Relaxed structures: NbY on amorphous HfO2

The learned potential PET-MAD made the oxide and the electrode by melting and quenching. DFT then relaxed the atoms toward forces of 0.1 eV/Å.

A periodic stack of oxide and electrode (Hf42Nb24O84Y24), relaxed in r2SCAN:
174
Lattice="10.5 0 0 0 10.5 0 0 0 25.3913" pbc="T T T"
O 6.069 5.23 0.006
O 9.742 0.51 0.096
O 3.98 3.777 0.095
O 6.853 1.083 0.158
Hf 2.946 2.03 0.285
O 1.488 6.158 0.371
Hf 6.179 3.155 0.698
O 8.174 3.736 0.731
Hf 5.359 0.026 1.04
O 3.811 6.448 1.032
O 1.33 8.763 0.969
O 4.096 8.903 1.068
O 9.674 5.718 1.165
Hf 5.653 7.186 1.257
O 9.391 8.522 1.33
O 6.8 9.104 1.303
Hf 10.268 3.821 1.478
O 2.275 0.621 1.728
O 4.681 1.943 1.667
O 1.919 3.226 1.718
Hf 0.063 10.285 1.79
O 7.404 6.347 1.968
Hf 0.388 7.119 2.018
Hf 3.345 4.787 2.134
O 5.386 4.506 2.275
O 10.29 1.893 2.442
O 6.903 2.484 2.731
O 8.691 10.383 2.765
O 0.862 5.152 2.922
Hf 7.895 8.322 2.92
O 5.138 10.441 3.041
Hf 3.151 9.55 3.114
O 5.657 7.721 3.201
O 1.998 7.819 3.259
Hf 1.831 1.889 3.459
Hf 7.037 4.773 3.45
O 8.932 3.873 3.624
Hf 8.555 1.65 3.69
O 9.592 7.384 3.702
Hf 5.159 1.936 3.771
O 3.45 3.207 3.776
O 3.493 5.739 3.849
O 1.071 10.321 3.766
O 3.338 0.802 4.358
O 7.297 6.328 4.606
Hf 0.156 4.518 4.715
O 7.508 8.906 4.779
O 0.764 2.697 4.897
O 5.816 3.917 4.903
O 3.757 8.802 4.987
O 6.745 1.441 5.091
Hf 2.557 7.13 5.121
O 9.272 0.741 5.281
Hf 5.763 7.819 5.356
Hf 3.86 4.409 5.551
O 1.833 5.2 5.712
Hf 8.83 7.232 5.76
Hf 0.29 9.909 5.817
O 0.771 7.833 5.929
O 4.404 6.374 6.03
O 9.634 5.425 6.143
Hf 7.59 0.004 6.41
O 4.104 2.36 6.438
Hf 3.955 0.259 6.455
O 5.696 9.606 6.466
O 9.099 9.057 6.646
O 2.022 10.352 6.767
O 7.103 7.23 6.868
Y 6.275 2.982 7.145
Y 0.8 5.844 7.69
Nb 4.113 6.192 8.229
Nb 0.415 0.953 8.288
Y 3.263 2.971 8.673
Y 2.166 8.873 8.672
Nb 9.339 9.45 8.711
Nb 5.513 10.013 8.805
Y 7.197 6.809 8.996
Nb 8.14 1.175 9.159
Nb 7.456 3.496 10.082
Nb 2.488 5.897 10.284
Y 0.136 3.529 10.359
Nb 5.23 4.783 10.476
Nb 4.515 7.85 10.515
Nb 5.509 1.648 10.685
Nb 0.273 0.132 10.776
Nb 3.404 0.323 10.797
Y 10.158 7.324 10.877
Y 7.3 9.447 11.439
Nb 3.211 3.266 11.899
Nb 8.694 1.8 11.997
Nb 8.314 4.951 12.183
Nb 2.197 8.862 12.162
Nb 6.367 6.396 12.736
Nb 1.286 1.658 12.759
Nb 3.811 5.834 12.758
Y 5.987 3.206 13.258
Y 0.936 5.357 13.349
Nb 4.675 8.403 13.276
Nb 10.29 10.26 13.506
Y 3.762 0.583 13.954
Y 8.92 7.33 14.31
Y 9.443 2.869 14.547
Y 7.359 0.127 14.554
Nb 2.967 3.47 14.591
Nb 3.891 5.617 15.486
Nb 5.9 7.69 15.528
Y 2.245 8.191 15.467
Y 6.878 4.816 15.998
Y 1.119 1.13 16.163
Y 0.968 4.842 17.004
Y 8.902 9.202 17.101
Y 5.125 10.244 17.075
Y 3.86 2.959 17.451
Y 8.239 2.207 17.861
Y 4.477 6.852 18.221
O 7.481 4.312 18.27
O 10.163 6.116 18.292
Hf 8.109 6.281 18.62
O 7.969 8.292 18.879
O 2.809 1.042 19.015
Y 1.861 9.492 19.059
O 5.241 9.921 19.239
Hf 1.051 2.211 19.38
O 1.496 4.304 19.432
O 6.172 6.169 19.531
O 9.55 2.302 19.705
O 4.141 3.258 19.747
Hf 5.998 4.183 19.908
Hf 4.739 1.202 20.069
Hf 0.602 6.161 20.092
Hf 6.882 9.259 20.292
O 9.027 5.906 20.497
O 0.44 8.142 20.596
O 8.704 10.292 20.578
O 2.718 6.366 20.759
O 2.749 9.562 21.077
Hf 8.278 1.728 21.184
O 7.381 3.621 21.232
Hf 2.813 4.206 21.177
O 1.938 2.335 21.279
O 6.424 0.613 21.368
O 5.272 8.283 21.494
O 4.823 4.626 21.679
O 7.87 8.152 21.719
O 0.586 5.077 21.871
Hf 9.725 9.137 21.86
Hf 8.794 4.839 22.13
Hf 3.323 7.87 22.052
O 4.254 1.355 22.166
O 0.334 0.294 22.417
O 9.493 2.957 22.468
Hf 2.472 0.486 22.553
O 7.09 5.655 23.078
Hf 6.456 7.631 23.06
O 8.214 0.911 23.263
O 2.815 4.396 23.253
Hf 5.97 1.031 23.417
O 1.877 7.064 23.409
O 2.966 9.274 23.629
Hf 4.867 4.747 23.707
O 4.552 6.896 23.669
O 9.358 8.775 23.78
Hf 10.162 1.668 23.852
Hf 1.067 5.293 23.901
O 9.535 5.632 23.867
O 6.349 9.557 23.939
O 6.009 3.017 23.961
O 1.729 1.474 24.195
O 4.332 0.841 24.777
O 0.264 3.456 24.962
O 7.229 7.51 24.997
Hf 8.171 9.626 25.057
Hf 2.681 7.834 25.203
Hf 8.082 5.697 25.299

A periodic stack of oxide and electrode (Hf42Nb24O84Y24), relaxed in r2SCAN:
174
Lattice="10.5 0 0 0 10.5 0 0 0 25.616" pbc="T T T"
O 5.426 3.59 0.123
O 6.744 5.591 0.312
O 9.298 7.16 0.373
O 3.057 7.324 0.361
Hf 4.611 5.656 0.509
O 7.414 9.27 0.496
O 9.796 0.057 0.837
Hf 0.952 7.063 0.756
Hf 7.669 3.82 0.948
Hf 3.757 2.683 1.032
Hf 7.35 7.384 1.049
O 5.153 1.03 1.192
O 1.736 3.33 1.355
O 2.272 10.085 1.413
Hf 3.967 8.881 1.7
O 5.39 7.264 1.832
O 4.099 4.493 2.082
O 9.36 3.204 2.166
O 0.569 5.616 2.223
O 7.185 2.348 2.362
Hf 9.06 1.083 2.538
O 0.32 8.139 2.468
O 7.299 5.041 2.752
O 7.351 10.409 2.903
O 0.629 1.446 2.969
O 3.817 2.105 3.013
Hf 0.673 3.58 3.047
O 7.938 7.566 3.006
O 2.835 7.811 2.982
Hf 5.734 1.123 3.231
Hf 1.139 9.929 3.179
O 4.528 9.835 3.358
Hf 9.852 6.764 3.64
O 9.729 10.002 3.85
Hf 6.396 6.437 4.089
Hf 4.065 3.711 4.196
Hf 7.946 3.672 4.197
O 2.142 4.494 4.26
O 9.76 4.752 4.265
O 4.57 5.694 4.39
Hf 2.655 6.54 4.417
O 8.7 1.818 4.525
O 5.942 2.859 4.575
Hf 7.838 9.371 4.573
O 1.999 9.685 4.922
O 0.793 6.833 5.1
O 5.899 0.294 5.195
O 8.982 7.785 5.247
O 6.178 8.177 5.164
O 7.167 5.238 5.417
Hf 4.184 9.384 5.421
O 0.592 2.627 5.74
O 3.67 2.732 5.896
O 3.387 7.568 5.954
Y 0.138 8.89 6.345
O 8.482 10.103 6.33
Y 0.269 4.697 6.376
Hf 9.281 1.667 6.49
Hf 5.387 1.721 6.599
O 3.653 0.343 6.736
Hf 2.041 1.826 6.932
O 0.42 0.475 7.23
O 7.335 2.112 7.158
Y 7.507 4.459 7.504
Y 7.116 8.639 7.613
Y 3.092 6.744 8.05
Y 4.202 10.033 8.81
Nb 1.666 3.392 9.34
Y 6.971 1.436 9.408
Y 9.983 6.799 9.422
Y 0.241 0.523 9.527
Y 4.849 4.095 9.702
Nb 5.334 7.502 10.062
Nb 3.172 1.45 10.625
Y 9.23 3.751 10.647
Nb 1.853 5.291 10.773
Nb 7.173 5.986 10.957
Y 8.001 9.062 11.104
Y 2.001 8.405 11.183
Nb 4.831 9.396 12.03
Nb 4.322 6.208 12.07
Nb 0.756 2.406 12.326
Nb 3.268 3.479 12.272
Nb 5.487 1.552 12.373
Nb 9.46 6.343 12.521
Nb 8.637 1.529 12.567
Nb 6.464 4.105 12.853
Nb 2.652 0.537 13.196
Nb 1.429 5.559 13.358
Y 10.377 9.249 13.722
Y 6.573 7.46 13.929
Nb 7.376 10.441 13.896
Nb 3.234 7.999 14.105
Nb 9.343 4.093 14.224
Nb 3.826 5.325 14.703
Nb 4.354 2.41 14.845
Nb 4.805 10.044 14.78
Nb 1.769 3.071 14.858
Nb 6.999 2.315 15.045
Nb 9.816 1.674 15.078
Y 0.895 6.664 16.143
Y 6.78 5.088 16.151
Y 1.964 0.157 16.357
Y 8.5 9.431 16.714
Y 4.199 7.554 17.303
Y 3.923 3.655 17.654
Y 5.495 0.478 17.775
Y 0.355 3.573 17.859
O 1.942 7.591 18.163
Y 7.897 2.482 18.339
O 1.357 0.182 18.541
O 9.199 8.737 18.723
O 3.781 5.312 19.064
O 4.335 1.997 19.197
Hf 0.67 8.919 19.177
O 1.719 2.898 19.435
Hf 1.948 6.022 19.486
O 5.054 7.614 19.477
O 9.546 3.605 19.827
Hf 5.683 5.614 19.77
Hf 2.638 1.036 19.861
Hf 8.118 9.906 20.076
O 6.04 10.213 20.055
O 6.472 3.649 20.195
O 8.001 1.365 20.32
Hf 5.879 1.717 20.631
O 0.701 7.294 20.563
Hf 4.441 9.108 20.623
O 7.529 5.881 20.73
O 2.335 9.409 20.737
O 10.116 9.576 20.944
Hf 0.77 3.428 21.241
Hf 9.171 7.056 21.242
O 2.078 5.021 21.262
O 7.573 8.33 21.341
Hf 8.208 3.869 21.371
O 4.144 0.76 21.473
O 1.699 1.582 21.632
O 4.834 5.81 21.659
O 9.757 5.182 22.098
O 9.671 2.661 22.304
Hf 1.01 8.976 22.401
O 7.15 2.305 22.453
O 5.04 8.561 22.535
Hf 6.496 6.872 22.584
O 4.301 3.409 22.719
Hf 3.206 5.269 22.92
O 2.348 7.326 22.935
Hf 3.153 1.659 23.098
O 9.904 7.801 23.085
O 1.763 3.542 23.221
O 7.203 4.837 23.214
O 2.482 10.035 23.625
O 10.333 10.406 23.629
Hf 8.974 1.557 23.756
Hf 5.981 3.221 23.786
O 7.801 10.381 23.876
O 5.081 1.3 23.968
Hf 9.05 5.939 24.011
Hf 3.733 8.284 24.035
O 4.759 6.436 24.12
O 7.559 7.46 24.288
Hf 9.091 8.986 24.743
O 0.651 5.783 24.791
O 0.049 2.03 24.953
O 2.637 1.748 25.13
Hf 1.028 3.814 25.109
O 3.109 4.607 25.081
Hf 6.233 0.255 25.24
O 7.458 2.146 25.151
O 9.165 4.239 25.242
O 0.713 8.716 25.195
Hf 1.102 0.26 25.387
O 4.793 9.294 25.445

A periodic stack of oxide and electrode (Hf42Nb24O84Y24), relaxed in r2SCAN:
174
Lattice="10.5 0 0 0 10.5 0 0 0 25.4127" pbc="T T T"
Hf 8.075 4.516 0.071
Hf 3.03 9.078 0.107
Hf 8.188 9.252 0.263
Hf 5.296 6.621 0.526
O 9.665 7.891 0.657
O 1.667 0.045 0.835
O 4.348 2.999 0.942
O 6.786 0.459 1.058
O 1.169 5.019 1.181
O 6.684 8.255 1.238
O 4.221 0.175 1.426
O 1.603 7.884 1.448
O 6.723 5.36 1.519
O 4.249 8.122 1.609
O 9.982 2.009 1.654
O 9.151 4.494 1.729
O 3.815 5.633 1.923
O 1.997 2.438 1.967
O 8.945 9.833 2.112
Hf 8.262 1.25 2.432
Hf 5.676 9.54 2.458
Hf 0.419 3.696 2.573
Hf 3.681 3.71 2.719
Hf 10.201 8.207 2.684
Hf 2.497 0.611 2.75
Hf 2.972 7.269 2.956
O 7.194 2.921 3.115
Hf 7.773 4.938 3.24
O 1.039 9.741 3.258
O 8.86 6.732 3.4
O 6.596 0.522 3.622
O 3.978 1.86 3.734
O 3.857 9.331 3.757
O 2.036 4.05 3.902
O 1.197 7.086 3.887
O 5.125 4.241 4.043
O 9.134 1.023 4.246
O 9.552 3.811 4.191
O 6.537 8.627 4.413
O 1.536 1.377 4.546
Hf 5.793 2.294 4.593
O 9.346 8.965 4.606
O 3.811 6.878 4.785
O 7.052 5.628 5.037
Hf 0.38 10.284 5.098
Hf 8.309 7.256 5.393
Hf 7.635 10.362 5.37
Hf 4.787 8.77 5.601
Hf 2.492 2.888 5.721
Hf 9.356 2.587 5.801
O 7.35 1.937 5.879
Hf 4.888 5.418 5.885
O 5.54 0.146 5.962
Hf 1.659 6.854 5.967
O 10.096 6.532 6.063
O 1.448 8.914 6.083
O 4.658 3.056 6.193
O 2.742 4.961 6.25
O 9.646 0.591 6.603
O 0.639 3.134 6.607
O 5.66 7.221 6.636
O 7.931 8.86 6.76
O 2.698 1.252 7.065
Y 4.824 1.444 7.836
Y 9.832 5.327 7.917
Y 2.426 9.571 8.012
Nb 7.08 7.652 8.398
Nb 2.736 5.199 8.46
Nb 4.387 7.218 8.458
Y 9.202 9.845 8.5
Y 1.251 2.209 8.676
Y 6.28 4.625 9.164
Nb 1.206 7.282 9.788
Nb 5.808 9.424 9.936
Nb 8.712 6.731 10.247
Nb 3.523 3.253 10.552
Nb 0.767 4.777 10.712
Nb 0.931 10.11 10.72
Y 8.798 2.479 10.825
Nb 3.536 8.393 10.877
Nb 3.335 0.642 11.02
Nb 5.812 1.539 11.164
Nb 3.666 5.692 11.315
Nb 6.185 7.014 11.434
Y 8.516 9.381 11.868
Nb 1.187 2.216 11.995
Nb 6.132 4.111 11.965
Y 9.021 5.999 12.967
Y 1.453 7.57 12.967
Nb 1.648 4.564 13.187
Y 4.462 9.634 13.545
Y 4.159 2.69 13.721
Nb 4.493 6.484 13.827
Nb 9.78 3.02 13.907
Y 0.833 0.109 14.093
Y 7.289 0.971 14.162
Nb 6.818 7.966 14.49
Y 6.786 4.681 14.988
Nb 8.954 8.699 15.02
Nb 1.769 2.668 15.533
Nb 2.864 4.946 15.532
Nb 10.17 4.603 15.586
Y 1.135 7.476 16.482
Y 3.219 10.314 16.892
Y 4.52 6.979 17.21
Y 6.702 9.723 17.257
Y 0.006 0.874 17.384
Y 8.001 2.766 17.366
Y 8.503 6.619 17.425
Y 4.62 3.337 17.576
Y 1.218 4.163 18.184
O 2.756 8.326 18.193
O 10.466 7.486 18.54
O 4.402 0.62 18.894
O 7.347 8.148 18.856
O 7.185 0.428 19.049
O 0.784 2.207 19.14
O 6.259 2.881 19.151
Hf 1.173 9.159 19.327
O 8.891 2.688 19.432
O 3.264 3.431 19.37
O 9.818 10.342 19.406
Hf 2.581 1.434 19.638
O 8.456 5.604 19.615
O 4.598 7.055 19.736
Hf 4.061 9.081 19.821
O 1.492 5.561 20.046
Hf 3.51 5.294 20.132
Hf 5.737 1.29 20.342
Hf 6.624 6.742 20.274
Hf 8.13 9.611 20.267
Hf 7.555 3.84 20.432
Hf 10.212 6.553 20.367
Hf 10.115 1.695 20.754
O 1.31 0.331 20.943
O 6.117 9.888 21.085
O 8.489 7.721 21.178
O 0.607 8.174 21.201
O 3.84 1.377 21.332
O 8.674 0.473 21.766
O 6.506 2.558 21.838
O 4.286 4.799 21.817
O 1.163 2.808 21.919
O 9.056 3.029 21.994
O 7.135 5.163 21.962
O 3.818 8.999 21.979
O 9.843 5.63 22.119
O 6.143 7.387 22.156
Hf 1.849 9.263 22.294
Hf 2.687 1.755 22.992
Hf 8.107 6.682 23.001
Hf 5.625 9.103 23.033
Hf 0.093 4.074 23.174
Hf 5.567 4.329 23.223
Hf 8.01 1.683 23.364
O 1.212 0.39 23.526
O 6.387 0.455 23.791
O 4.23 2.792 23.801
O 1.558 5.285 23.926
O 7.678 8.469 23.883
O 1.716 8.223 24.139
O 3.734 0.255 24.25
O 6.817 5.795 24.41
O 9.417 3 24.501
O 9.419 5.711 24.524
O 1.604 2.775 24.557
O 6.801 3.022 24.608
O 4.447 5.292 24.638
O 4.75 8.209 24.606
O 9.096 0.43 24.744
Hf 0.404 1.269 25.308
Hf 5.133 1.419 25.28
Hf 2.805 4.38 25.343
Hf 0.808 6.691 25.28
